Relaxed structures from a DFT study of the fcc Ir(001) / 6.8 C atoms per nm² / fcc Ir(001) junction

They can include metastable forms and reference structures, such as a clean host or a free molecule. Learned potentials proposed many of the starting structures, and made any amorphous part.

The stack (4 C and 78 Ir atoms), relaxed in r2SCAN under constraints:
82
Lattice="7.69 0 0 0 7.69 0 0 0 31" pbc="T T F"
Ir 1.922 0 6.5
Ir 5.767 0 6.5
Ir 0 1.922 6.5
Ir 3.845 1.922 6.5
Ir 1.922 3.845 6.5
Ir 5.767 3.845 6.5
Ir 0 5.767 6.5
Ir 3.845 5.767 6.5
Ir 0 0 8.422
Ir 3.845 0 8.422
Ir 1.922 1.922 8.422
Ir 5.767 1.922 8.422
Ir 0 3.845 8.422
Ir 3.845 3.845 8.422
Ir 1.922 5.767 8.422
Ir 5.767 5.767 8.422
Ir 5.771 0.009 10.342
Ir 0 1.925 10.318
Ir 1.931 3.841 10.345
Ir 5.767 3.834 10.321
Ir 0.006 5.761 10.342
Ir 3.839 5.768 10.325
Ir 1.92 7.688 10.328
Ir 3.847 1.918 10.357
Ir 1.928 5.757 12.231
Ir 3.873 7.685 12.233
Ir 0.046 0.053 12.322
Ir 5.789 1.944 12.268
Ir 1.905 1.951 12.271
Ir 3.84 3.837 12.317
Ir 7.687 3.812 12.256
Ir 5.744 5.695 12.297
C 6.89 6.555 13.517
Ir 1.919 0.059 14.239
Ir 0.001 1.918 14.245
Ir 5.759 3.754 14.245
Ir 1.841 3.897 14.196
C 3.947 7.663 14.242
Ir 3.898 1.975 14.258
Ir 3.873 5.676 14.255
C 7.231 6.226 14.839
C 0.572 5.212 15.001
Ir 0.038 0.015 16.169
Ir 1.921 1.918 16.248
Ir 5.822 1.91 16.23
Ir 3.883 3.828 16.214
Ir 7.68 3.774 16.237
Ir 5.799 5.714 16.211
Ir 1.973 5.779 16.265
Ir 3.911 7.665 16.261
Ir 3.877 1.896 18.127
Ir 5.81 7.672 18.136
Ir 0.039 1.878 18.196
Ir 1.972 3.815 18.158
Ir 5.802 3.807 18.163
Ir 0.031 5.75 18.171
Ir 3.903 5.744 18.189
Ir 1.963 7.665 18.164
Ir 1.965 1.901 20.093
Ir 5.803 1.896 20.083
Ir 0.038 3.824 20.095
Ir 3.881 3.815 20.091
Ir 1.958 5.74 20.094
Ir 5.814 5.73 20.091
Ir 0.044 7.656 20.092
Ir 3.881 7.663 20.087
Ir 0.04 1.894 22.007
Ir 3.885 1.894 22.007
Ir 1.962 3.817 22.007
Ir 5.807 3.817 22.007
Ir 0.04 5.739 22.007
Ir 3.885 5.739 22.007
Ir 1.962 7.662 22.007
Ir 5.807 7.662 22.007
Ir 1.962 1.894 23.93
Ir 5.807 1.894 23.93
Ir 0.04 3.817 23.93
Ir 3.885 3.817 23.93
Ir 1.962 5.739 23.93
Ir 5.807 5.739 23.93
Ir 0.04 7.662 23.93
Ir 3.885 7.662 23.93

The stack (4 C and 79 Ir atoms), relaxed in r2SCAN under constraints:
83
Lattice="7.69 0 0 0 7.69 0 0 0 31" pbc="T T F"
Ir 1.922 0 6.5
Ir 5.767 0 6.5
Ir 0 1.922 6.5
Ir 3.845 1.922 6.5
Ir 1.922 3.845 6.5
Ir 5.767 3.845 6.5
Ir 0 5.767 6.5
Ir 3.845 5.767 6.5
Ir 0 0 8.422
Ir 3.845 0 8.422
Ir 1.922 1.922 8.422
Ir 5.767 1.922 8.422
Ir 0 3.845 8.422
Ir 3.845 3.845 8.422
Ir 1.922 5.767 8.422
Ir 5.767 5.767 8.422
Ir 1.919 0.005 10.338
Ir 0.006 1.921 10.337
Ir 3.837 1.922 10.334
Ir 1.929 3.848 10.341
Ir 3.848 5.774 10.337
Ir 7.684 5.772 10.338
Ir 5.767 7.678 10.327
Ir 5.766 3.839 10.354
Ir 5.752 1.886 12.214
Ir 3.833 0.011 12.286
Ir 7.687 0 12.295
Ir 1.924 1.933 12.295
Ir 0.038 3.846 12.254
Ir 3.828 3.854 12.285
Ir 1.917 5.775 12.253
Ir 5.764 5.78 12.282
Ir 5.867 3.683 14.043
Ir 1.908 0.025 14.23
Ir 5.756 0.089 14.183
Ir 3.818 1.957 14.245
Ir 1.919 3.872 14.232
Ir 7.671 5.811 14.229
Ir 3.787 5.877 14.186
Ir 0.036 1.912 14.256
C 5.044 4.914 15.314
C 6.351 5.318 15.699
Ir 3.785 0.092 16.099
Ir 7.677 0.06 16.174
Ir 1.907 1.964 16.21
Ir 5.758 1.965 16.211
Ir 7.677 3.871 16.248
Ir 1.904 5.812 16.214
Ir 3.784 3.841 16.329
C 6.352 6.301 16.73
C 5.045 6.708 17.116
Ir 1.919 0.061 18.199
Ir 0.037 2.021 18.169
Ir 3.815 1.977 18.181
Ir 5.756 3.839 18.245
Ir 1.908 3.903 18.195
Ir 3.788 5.746 18.244
Ir 7.672 5.81 18.198
Ir 5.867 0.25 18.386
Ir 1.922 1.999 20.147
Ir 7.689 3.93 20.148
Ir 0.034 0.082 20.191
Ir 3.827 0.08 20.165
Ir 5.749 2.041 20.224
Ir 3.836 3.922 20.159
Ir 5.766 5.841 20.165
Ir 1.916 5.852 20.188
Ir 1.921 0.086 22.085
Ir 5.766 0.086 22.085
Ir 3.844 2.009 22.085
Ir 7.689 2.009 22.085
Ir 1.921 3.931 22.085
Ir 5.766 3.931 22.085
Ir 3.844 5.854 22.085
Ir 7.689 5.854 22.085
Ir 3.844 0.086 24.008
Ir 7.689 0.086 24.008
Ir 1.921 2.009 24.008
Ir 5.766 2.009 24.008
Ir 3.844 3.931 24.008
Ir 7.689 3.931 24.008
Ir 1.921 5.854 24.008
Ir 5.766 5.854 24.008

The stack (4 C and 77 Ir atoms), relaxed in r2SCAN under constraints:
81
Lattice="7.69 0 0 0 7.69 0 0 0 31" pbc="T T F"
Ir 1.922 0 6.5
Ir 5.767 0 6.5
Ir 0 1.922 6.5
Ir 3.845 1.922 6.5
Ir 1.922 3.845 6.5
Ir 5.767 3.845 6.5
Ir 0 5.767 6.5
Ir 3.845 5.767 6.5
Ir 0 0 8.422
Ir 3.845 0 8.422
Ir 1.922 1.922 8.422
Ir 5.767 1.922 8.422
Ir 0 3.845 8.422
Ir 3.845 3.845 8.422
Ir 1.922 5.767 8.422
Ir 5.767 5.767 8.422
Ir 5.764 0.002 10.328
Ir 0.003 1.926 10.333
Ir 3.844 1.92 10.332
Ir 1.924 3.846 10.338
Ir 3.845 5.764 10.335
Ir 7.689 5.771 10.342
Ir 1.927 7.687 10.331
Ir 5.768 3.829 10.375
Ir 0.001 0.008 12.236
Ir 1.935 1.926 12.275
Ir 5.756 1.939 12.292
Ir 3.855 3.838 12.257
Ir 7.677 3.834 12.284
Ir 1.921 5.747 12.262
Ir 5.774 5.767 12.25
Ir 3.844 7.681 12.269
Ir 0.004 1.842 14.118
Ir 0.01 5.819 14.127
Ir 3.886 5.787 14.14
Ir 5.768 0.035 14.174
Ir 3.86 1.911 14.171
Ir 1.851 3.821 14.22
Ir 1.942 7.679 14.201
C 5.166 4.791 15.135
C 6.533 4.695 15.228
Ir 1.908 1.903 16.106
Ir 5.858 1.918 16.088
C 7.062 3.734 16.147
Ir 3.876 3.78 16.143
Ir 1.881 5.719 16.118
Ir 0 7.663 16.112
Ir 3.881 7.661 16.103
C 0.865 3.707 16.165
Ir 5.893 3.837 17.942
Ir 3.879 1.894 18.024
Ir 1.891 3.811 18.002
Ir 3.877 5.735 18.018
Ir 5.765 7.643 17.988
Ir 1.969 7.657 18.003
Ir 0.025 1.806 18.098
Ir 0.028 5.808 18.082
Ir 1.964 1.901 19.949
Ir 5.786 1.89 19.949
Ir 0.021 3.813 19.942
Ir 5.787 5.737 19.904
Ir 3.87 7.652 19.948
Ir 3.887 3.813 19.951
Ir 1.963 5.719 19.952
Ir 0.032 7.652 19.977
Ir 0.032 1.886 21.862
Ir 3.877 1.886 21.862
Ir 1.955 3.809 21.862
Ir 5.8 3.809 21.862
Ir 0.032 5.731 21.862
Ir 3.877 5.731 21.862
Ir 1.955 7.654 21.862
Ir 5.8 7.654 21.862
Ir 1.955 1.886 23.785
Ir 5.8 1.886 23.785
Ir 0.032 3.809 23.785
Ir 3.877 3.809 23.785
Ir 1.955 5.731 23.785
Ir 5.8 5.731 23.785
Ir 0.032 7.654 23.785
Ir 3.877 7.654 23.785

The stack (4 C and 80 Ir atoms), relaxed in r2SCAN under constraints:
84
Lattice="7.69 0 0 0 7.69 0 0 0 31" pbc="T T F"
Ir 1.922 0 6.5
Ir 5.767 0 6.5
Ir 0 1.922 6.5
Ir 3.845 1.922 6.5
Ir 1.922 3.845 6.5
Ir 5.767 3.845 6.5
Ir 0 5.767 6.5
Ir 3.845 5.767 6.5
Ir 0 0 8.422
Ir 3.845 0 8.422
Ir 1.922 1.922 8.422
Ir 5.767 1.922 8.422
Ir 0 3.845 8.422
Ir 3.845 3.845 8.422
Ir 1.922 5.767 8.422
Ir 5.767 5.767 8.422
Ir 1.922 0 10.349
Ir 5.767 0 10.349
Ir 0 1.923 10.35
Ir 3.845 1.923 10.35
Ir 1.922 3.845 10.349
Ir 5.767 3.845 10.349
Ir 0 5.768 10.35
Ir 3.845 5.768 10.35
Ir 0 0 12.241
Ir 3.844 0 12.241
Ir 1.922 1.923 12.246
Ir 5.767 1.923 12.246
Ir 0 3.845 12.241
Ir 3.845 3.845 12.241
Ir 1.922 5.768 12.246
Ir 5.767 5.768 12.246
Ir 1.922 0 14.262
Ir 5.767 0 14.262
Ir 0 1.922 14.261
Ir 3.845 1.922 14.261
Ir 1.922 3.845 14.262
Ir 5.767 3.845 14.262
Ir 0 5.767 14.261
Ir 3.845 5.767 14.261
C -0.001 0 15.144
C 3.844 0 15.144
C -0.001 3.845 15.144
C 3.844 3.845 15.144
Ir 2.849 0.995 16.656
Ir 6.694 0.995 16.656
Ir 0.995 2.849 16.656
Ir 4.84 2.849 16.656
Ir 2.849 4.84 16.656
Ir 6.694 4.84 16.656
Ir 0.995 6.694 16.656
Ir 4.84 6.694 16.656
Ir 0.965 0.965 18.579
Ir 4.81 0.965 18.579
Ir 2.879 2.879 18.579
Ir 6.724 2.879 18.579
Ir 0.965 4.81 18.579
Ir 4.81 4.81 18.579
Ir 2.879 6.724 18.579
Ir 6.724 6.724 18.579
Ir 2.879 0.965 20.501
Ir 6.724 0.965 20.501
Ir 0.965 2.879 20.501
Ir 4.81 2.879 20.501
Ir 2.879 4.81 20.501
Ir 6.724 4.81 20.501
Ir 0.965 6.724 20.501
Ir 4.81 6.724 20.501
Ir 0.961 0.961 22.423
Ir 4.806 0.961 22.423
Ir 2.883 2.883 22.423
Ir 6.728 2.883 22.423
Ir 0.961 4.806 22.423
Ir 4.806 4.806 22.423
Ir 2.883 6.728 22.423
Ir 6.728 6.728 22.423
Ir 2.883 0.961 24.346
Ir 6.728 0.961 24.346
Ir 0.961 2.883 24.346
Ir 4.806 2.883 24.346
Ir 2.883 4.806 24.346
Ir 6.728 4.806 24.346
Ir 0.961 6.728 24.346
Ir 4.806 6.728 24.346

One of the parted halves (2 C and 32 Ir atoms), relaxed in r2SCAN with the first 16 atoms held:
34
Lattice="7.69 0 0 0 7.69 0 0 0 31" pbc="T T F"
Ir 1.922 0 6.5
Ir 5.767 0 6.5
Ir 0 1.922 6.5
Ir 3.845 1.922 6.5
Ir 1.922 3.845 6.5
Ir 5.767 3.845 6.5
Ir 0 5.767 6.5
Ir 3.845 5.767 6.5
Ir 0 0 8.422
Ir 3.845 0 8.422
Ir 1.922 1.922 8.422
Ir 5.767 1.922 8.422
Ir 0 3.845 8.422
Ir 3.845 3.845 8.422
Ir 1.922 5.767 8.422
Ir 5.767 5.767 8.422
Ir 1.922 0 10.331
Ir 5.768 0 10.331
Ir 0 1.923 10.281
Ir 1.923 3.845 10.331
Ir 5.767 3.845 10.331
Ir 3.845 5.768 10.281
Ir 3.845 1.923 10.355
Ir 0 5.768 10.355
Ir 3.845 0.02 12.25
Ir 1.941 1.923 12.252
Ir 5.749 1.922 12.252
Ir 3.845 3.825 12.251
Ir 0 3.866 12.25
Ir 1.904 5.767 12.252
Ir 5.786 5.768 12.252
Ir 0 7.67 12.25
C 0 1.923 12.848
C 3.845 5.768 12.849

One of the parted halves (3 C and 32 Ir atoms), relaxed in r2SCAN with the first 16 atoms held:
35
Lattice="7.69 0 0 0 7.69 0 0 0 31" pbc="T T F"
Ir 1.922 0 6.5
Ir 5.767 0 6.5
Ir 0 1.922 6.5
Ir 3.845 1.922 6.5
Ir 1.922 3.845 6.5
Ir 5.767 3.845 6.5
Ir 0 5.767 6.5
Ir 3.845 5.767 6.5
Ir 0 0 8.422
Ir 3.845 0 8.422
Ir 1.922 1.922 8.422
Ir 5.767 1.922 8.422
Ir 0 3.845 8.422
Ir 3.845 3.845 8.422
Ir 1.922 5.767 8.422
Ir 5.767 5.767 8.422
Ir 1.931 0.009 10.32
Ir 5.759 0.009 10.319
Ir 0 1.923 10.282
Ir 1.931 3.836 10.319
Ir 5.759 3.836 10.319
Ir 0 5.768 10.307
Ir 3.845 5.767 10.28
Ir 3.845 1.922 10.365
Ir 1.914 1.922 12.235
Ir 5.776 1.922 12.235
Ir 3.845 3.855 12.234
Ir 3.845 7.68 12.234
Ir 0 3.863 12.326
Ir 1.906 5.768 12.324
Ir 5.783 5.767 12.324
Ir 0 7.672 12.326
C 0 1.923 12.922
C 3.845 5.768 12.924
C 0 5.768 13.018

One of the parted halves (2 C and 38 Ir atoms), relaxed in r2SCAN with the first 16 atoms held:
40
Lattice="7.69 0 0 0 7.69 0 0 0 31" pbc="T T F"
Ir 1.922 0 6.5
Ir 5.767 0 6.5
Ir 0 1.922 6.5
Ir 3.845 1.922 6.5
Ir 1.922 3.845 6.5
Ir 5.767 3.845 6.5
Ir 0 5.767 6.5
Ir 3.845 5.767 6.5
Ir 0 0 8.422
Ir 3.845 0 8.422
Ir 1.922 1.922 8.422
Ir 5.767 1.922 8.422
Ir 0 3.845 8.422
Ir 3.845 3.845 8.422
Ir 1.922 5.767 8.422
Ir 5.767 5.767 8.422
Ir 3.85 1.926 10.345
Ir 7.686 1.927 10.337
Ir 5.766 3.849 10.337
Ir 1.926 3.85 10.345
Ir 3.85 5.766 10.338
Ir 1.927 7.685 10.337
Ir 5.761 0.002 10.361
Ir 0.003 5.761 10.36
Ir 5.779 1.885 12.219
Ir 3.827 3.826 12.245
Ir 1.885 5.779 12.219
Ir 3.871 0.005 12.282
Ir 1.923 1.922 12.296
Ir 0.004 3.871 12.284
Ir 5.797 5.797 12.263
Ir 7.68 7.682 12.264
Ir 7.648 1.917 14.123
Ir 1.879 3.897 14.149
Ir 5.721 3.902 14.073
Ir 3.903 5.722 14.074
Ir 1.919 7.652 14.125
Ir 3.905 1.875 14.15
C 1.953 5.785 14.641
C 5.787 1.951 14.658

One of the parted halves (2 C and 40 Ir atoms), relaxed in r2SCAN with the first 16 atoms held:
42
Lattice="7.69 0 0 0 7.69 0 0 0 31" pbc="T T F"
Ir 1.831 0.026 21.91
Ir 5.676 0.026 21.91
Ir 3.753 1.948 21.91
Ir 7.598 1.948 21.91
Ir 1.831 3.871 21.91
Ir 5.676 3.871 21.91
Ir 3.753 5.793 21.91
Ir 7.598 5.793 21.91
Ir 3.753 0.026 23.832
Ir 7.598 0.026 23.832
Ir 1.831 1.948 23.832
Ir 5.676 1.948 23.832
Ir 3.753 3.871 23.832
Ir 7.598 3.871 23.832
Ir 1.831 5.793 23.832
Ir 5.676 5.793 23.832
C 3.753 1.948 15.515
C 7.599 5.793 15.516
Ir 3.754 0.011 16.158
Ir 7.598 0.041 16.158
Ir 1.821 1.948 16.157
Ir 5.686 1.948 16.157
Ir 3.754 3.886 16.158
Ir 7.598 3.856 16.158
Ir 1.84 5.793 16.157
Ir 5.666 5.793 16.157
Ir 7.598 1.948 18.03
Ir 3.753 5.793 18.03
Ir 1.831 0.026 18.053
Ir 5.676 0.026 18.053
Ir 3.754 1.948 18.104
Ir 1.831 3.871 18.053
Ir 5.676 3.871 18.053
Ir 7.598 5.793 18.104
Ir 3.753 0.026 19.982
Ir 7.598 0.025 19.982
Ir 1.832 1.948 19.981
Ir 5.675 1.948 19.981
Ir 3.753 3.87 19.982
Ir 7.598 3.871 19.982
Ir 1.83 5.793 19.981
Ir 5.677 5.793 19.981

One of the parted halves (2 C and 32 Ir atoms), relaxed in r2SCAN with the first 16 atoms held:
34
Lattice="7.69 0 0 0 7.69 0 0 0 31" pbc="T T F"
Ir 1.922 0 6.5
Ir 5.767 0 6.5
Ir 0 1.922 6.5
Ir 3.845 1.922 6.5
Ir 1.922 3.845 6.5
Ir 5.767 3.845 6.5
Ir 0 5.767 6.5
Ir 3.845 5.767 6.5
Ir 0 0 8.422
Ir 3.845 0 8.422
Ir 1.922 1.922 8.422
Ir 5.767 1.922 8.422
Ir 0 3.845 8.422
Ir 3.845 3.845 8.422
Ir 1.922 5.767 8.422
Ir 5.767 5.767 8.422
Ir 1.922 0 10.331
Ir 5.768 0 10.331
Ir 3.845 1.922 10.281
Ir 1.922 3.845 10.331
Ir 5.767 3.845 10.331
Ir 0 5.767 10.281
Ir 0 1.923 10.355
Ir 3.845 5.768 10.355
Ir 0 0.02 12.251
Ir 1.904 1.923 12.252
Ir 5.786 1.922 12.252
Ir 0 3.825 12.251
Ir 3.845 3.865 12.25
Ir 1.941 5.767 12.251
Ir 5.748 5.767 12.252
Ir 3.845 7.67 12.25
C 3.845 1.923 12.849
C -0.001 5.767 12.849

One of the parted halves (2 C and 46 Ir atoms), relaxed in r2SCAN with the first 16 atoms held:
48
Lattice="7.69 0 0 0 7.69 0 0 0 31" pbc="T T F"
Ir 1.831 0.026 21.91
Ir 5.676 0.026 21.91
Ir 3.753 1.948 21.91
Ir 7.598 1.948 21.91
Ir 1.831 3.871 21.91
Ir 5.676 3.871 21.91
Ir 3.753 5.793 21.91
Ir 7.598 5.793 21.91
Ir 3.753 0.026 23.832
Ir 7.598 0.026 23.832
Ir 1.831 1.948 23.832
Ir 5.676 1.948 23.832
Ir 3.753 3.871 23.832
Ir 7.598 3.871 23.832
Ir 1.831 5.793 23.832
Ir 5.676 5.793 23.832
C 3.725 0.005 13.818
C 7.576 3.844 13.817
Ir 1.77 0.068 14.324
Ir 3.794 1.907 14.268
Ir 7.639 1.887 14.324
Ir 1.786 3.914 14.268
Ir 5.695 3.877 14.282
Ir 3.759 5.813 14.282
Ir 5.674 1.925 16.136
Ir 3.755 3.874 16.128
Ir 1.807 5.793 16.138
Ir 3.788 0.014 16.192
Ir 7.577 0.006 16.157
Ir 1.844 1.964 16.17
Ir 7.586 3.907 16.191
Ir 5.681 5.801 16.163
Ir 5.672 0.031 18.035
Ir 7.603 5.791 18.034
Ir 1.827 0.027 18.062
Ir 3.748 1.944 18.051
Ir 7.599 1.944 18.061
Ir 1.825 3.866 18.051
Ir 5.683 3.864 18.063
Ir 3.746 5.8 18.065
Ir 3.746 0.032 19.995
Ir 7.603 0.032 19.975
Ir 1.832 1.949 20.013
Ir 5.674 1.957 19.993
Ir 3.75 3.869 20.006
Ir 7.604 3.863 19.997
Ir 1.838 5.793 19.994
Ir 5.665 5.783 19.984

One of the parted halves (3 C and 32 Ir atoms), relaxed in r2SCAN with the first 16 atoms held:
35
Lattice="7.69 0 0 0 7.69 0 0 0 31" pbc="T T F"
Ir 1.922 0 6.5
Ir 5.767 0 6.5
Ir 0 1.922 6.5
Ir 3.845 1.922 6.5
Ir 1.922 3.845 6.5
Ir 5.767 3.845 6.5
Ir 0 5.767 6.5
Ir 3.845 5.767 6.5
Ir 0 0 8.422
Ir 3.845 0 8.422
Ir 1.922 1.922 8.422
Ir 5.767 1.922 8.422
Ir 0 3.845 8.422
Ir 3.845 3.845 8.422
Ir 1.922 5.767 8.422
Ir 5.767 5.767 8.422
Ir 1.913 0.008 10.319
Ir 5.776 0.007 10.319
Ir 3.844 1.922 10.283
Ir 1.913 3.836 10.32
Ir 5.776 3.835 10.319
Ir 0 5.767 10.281
Ir 3.844 5.767 10.308
Ir -0.001 1.922 10.365
Ir 1.93 1.921 12.234
Ir 5.758 1.92 12.234
Ir 7.688 3.854 12.234
Ir 7.688 7.678 12.235
Ir 3.844 3.859 12.327
Ir 1.937 5.764 12.325
Ir 5.749 5.765 12.324
Ir 3.843 7.671 12.327
C 3.844 1.92 12.923
C 7.687 5.765 12.926
C 3.843 5.765 13.016

One of the parted halves (1 C and 46 Ir atoms), relaxed in r2SCAN with the first 16 atoms held:
47
Lattice="7.69 0 0 0 7.69 0 0 0 31" pbc="T T F"
Ir 1.831 0.026 21.91
Ir 5.676 0.026 21.91
Ir 3.753 1.948 21.91
Ir 7.598 1.948 21.91
Ir 1.831 3.871 21.91
Ir 5.676 3.871 21.91
Ir 3.753 5.793 21.91
Ir 7.598 5.793 21.91
Ir 3.753 0.026 23.832
Ir 7.598 0.026 23.832
Ir 1.831 1.948 23.832
Ir 5.676 1.948 23.832
Ir 3.753 3.871 23.832
Ir 7.598 3.871 23.832
Ir 1.831 5.793 23.832
Ir 5.676 5.793 23.832
C 7.575 3.802 13.877
Ir 7.672 1.862 14.298
Ir 1.789 3.928 14.264
Ir 5.672 3.882 14.302
Ir 1.877 0.071 14.374
Ir 3.724 1.998 14.369
Ir 3.697 5.734 14.355
Ir 3.808 0 16.098
Ir 5.665 1.9 16.116
Ir 1.804 5.827 16.141
Ir 5.671 5.826 16.149
Ir 7.567 0.015 16.154
Ir 1.842 1.936 16.191
Ir 3.758 3.874 16.175
Ir 7.592 3.909 16.186
Ir 5.668 0.035 18.027
Ir 7.602 5.791 18.035
Ir 1.838 0.027 18.073
Ir 7.6 1.944 18.061
Ir 3.754 1.953 18.056
Ir 1.816 3.871 18.055
Ir 5.691 3.861 18.062
Ir 3.753 5.786 18.069
Ir 3.748 0.03 19.998
Ir 7.605 0.03 19.978
Ir 1.838 1.947 20.009
Ir 5.671 1.953 19.996
Ir 3.751 3.869 20.01
Ir 7.6 3.862 19.99
Ir 1.842 5.797 19.993
Ir 5.665 5.787 19.984

One of the parted halves (2 C and 38 Ir atoms), relaxed in r2SCAN with the first 16 atoms held:
40
Lattice="7.69 0 0 0 7.69 0 0 0 31" pbc="T T F"
Ir 1.922 0 6.5
Ir 5.767 0 6.5
Ir 0 1.922 6.5
Ir 3.845 1.922 6.5
Ir 1.922 3.845 6.5
Ir 5.767 3.845 6.5
Ir 0 5.767 6.5
Ir 3.845 5.767 6.5
Ir 0 0 8.422
Ir 3.845 0 8.422
Ir 1.922 1.922 8.422
Ir 5.767 1.922 8.422
Ir 0 3.845 8.422
Ir 3.845 3.845 8.422
Ir 1.922 5.767 8.422
Ir 5.767 5.767 8.422
Ir 1.918 0.001 10.338
Ir 0.001 1.919 10.337
Ir 3.841 1.917 10.345
Ir 1.918 3.841 10.346
Ir 5.771 3.84 10.337
Ir 3.84 5.773 10.337
Ir 5.765 0.007 10.36
Ir 0.007 5.765 10.361
Ir 1.94 1.941 12.245
Ir 7.678 3.882 12.219
Ir 3.883 7.679 12.219
Ir 5.764 1.897 12.285
Ir 3.845 3.846 12.295
Ir 1.897 5.763 12.283
Ir 5.777 5.776 12.264
Ir 7.66 7.661 12.263
Ir 1.864 0.046 14.074
Ir 0.047 1.866 14.073
Ir 5.81 3.851 14.124
Ir 3.85 5.805 14.126
Ir 3.888 1.871 14.15
Ir 1.862 3.892 14.151
C 3.815 7.672 14.64
C 7.67 3.818 14.661

One of the parted halves (2 C and 40 Ir atoms), relaxed in r2SCAN with the first 16 atoms held:
42
Lattice="7.69 0 0 0 7.69 0 0 0 31" pbc="T T F"
Ir 1.831 0.026 21.91
Ir 5.676 0.026 21.91
Ir 3.753 1.948 21.91
Ir 7.598 1.948 21.91
Ir 1.831 3.871 21.91
Ir 5.676 3.871 21.91
Ir 3.753 5.793 21.91
Ir 7.598 5.793 21.91
Ir 3.753 0.026 23.832
Ir 7.598 0.026 23.832
Ir 1.831 1.948 23.832
Ir 5.676 1.948 23.832
Ir 3.753 3.871 23.832
Ir 7.598 3.871 23.832
Ir 1.831 5.793 23.832
Ir 5.676 5.793 23.832
C 5.676 0.025 15.515
C 1.83 3.87 15.515
Ir 3.743 0.025 16.157
Ir 7.608 0.025 16.157
Ir 1.831 1.933 16.158
Ir 5.676 1.962 16.158
Ir 3.763 3.87 16.157
Ir 7.588 3.87 16.157
Ir 1.83 5.807 16.158
Ir 5.676 5.778 16.158
Ir 1.831 0.025 18.031
Ir 5.676 3.87 18.031
Ir 5.676 0.025 18.104
Ir 3.753 1.948 18.053
Ir 7.598 1.948 18.053
Ir 1.831 3.87 18.104
Ir 3.753 5.793 18.053
Ir 7.598 5.793 18.053
Ir 3.754 0.026 19.981
Ir 7.597 0.026 19.981
Ir 1.831 1.949 19.982
Ir 5.676 1.947 19.982
Ir 3.752 3.871 19.981
Ir 7.599 3.871 19.981
Ir 1.831 5.792 19.982
Ir 5.676 5.793 19.982
